Relaxed surfaces of CuBS2 (I-42d)

Miller indices refer to the conventional cell with roughly a = 5.0 Å, c = 8.9 Å. A slab's termination, or an adsorbate's site, needn't be the most stable one. Unless it was free, the lattice is the bulk crystal's, which may come from another functional.

A (110) slab (6 B, 6 Cu and 12 S atoms), relaxed in r2SCAN:
24
Lattice="5.7342 0 0 -1.3956 5.5618 0 0 0 23.3308" pbc="T T F"
S 2.623 4.914 6.758
S -0.05 1.925 7.435
Cu 1.981 2.955 7.569
B 5.34 0.056 7.738
S -0.522 4.744 8.816
Cu 1.718 5.501 8.754
B -0.669 2.805 9.031
S 3.223 2.197 9.259
S 0.344 2.222 10.614
B 2.206 2.754 10.822
Cu -1.356 5.555 10.778
S 2.278 4.702 10.918
S 2.976 1.921 12.413
B 1.508 5.535 12.509
Cu -0.658 2.774 12.553
S -0.354 5.003 12.717
S 2.525 4.978 14.072
B 0.029 0.024 14.3
S 0.176 1.963 14.515
Cu 2.416 2.72 14.577
B 4.642 2.837 15.593
Cu 2.679 0.174 15.762
S -0.747 4.706 15.896
S 3.321 2.134 16.573

A (102) slab (14 B, 14 Cu and 28 S atoms), relaxed in r2SCAN:
56
Lattice="4.9878 0 0 0 13.464 0 0 0 24.5443" pbc="T T F"
S 3.884 2.016 6.827
S 4.09 5.044 7.107
S 3.377 11.72 7.156
Cu 4.62 0.06 7.538
S 3.727 8.063 7.468
Cu 4.739 10.047 7.618
B 4.668 3.363 7.676
B 4.747 6.585 7.915
Cu 2.656 1.477 8.737
S 1.353 6.664 8.785
B 2.594 11.613 8.841
Cu 2.615 4.792 8.853
S 1.534 9.913 8.879
S 1.021 3.179 8.965
B 2.495 8.287 8.951
S 1.291 13.103 9.045
S 3.77 11.66 10.428
Cu 0.009 6.384 10.542
Cu 0.029 9.786 10.549
S 4.044 1.345 10.578
S 3.499 8.093 10.611
B 0.062 13.125 10.57
B 0.072 2.988 10.657
S 3.782 4.486 10.783
S 1.29 3.038 12.146
Cu 2.552 1.161 12.261
B 2.51 4.536 12.271
S 1.515 6.238 12.272
B 2.51 7.939 12.273
Cu 2.552 11.314 12.283
S 1.025 12.97 12.272
S 1.29 9.438 12.399
S 3.782 7.99 13.762
S 3.499 4.382 13.934
B 0.072 9.488 13.888
Cu 0.029 2.69 13.995
Cu 0.009 6.092 14.002
S 4.044 11.131 13.967
B 0.062 12.814 13.974
S 3.77 0.815 14.116
S 1.291 12.836 15.5
B 2.495 4.188 15.594
S 1.021 9.297 15.579
B 2.594 0.862 15.703
S 1.534 2.562 15.666
Cu 2.615 7.683 15.691
S 1.353 5.812 15.76
Cu 2.656 10.999 15.807
B 4.747 5.89 16.63
Cu 4.739 2.429 16.926
B 4.668 9.112 16.868
Cu 4.62 12.416 17.006
S 3.727 4.412 17.076
S 3.377 0.756 17.389
S 4.09 7.431 17.438
S 3.884 10.46 17.718
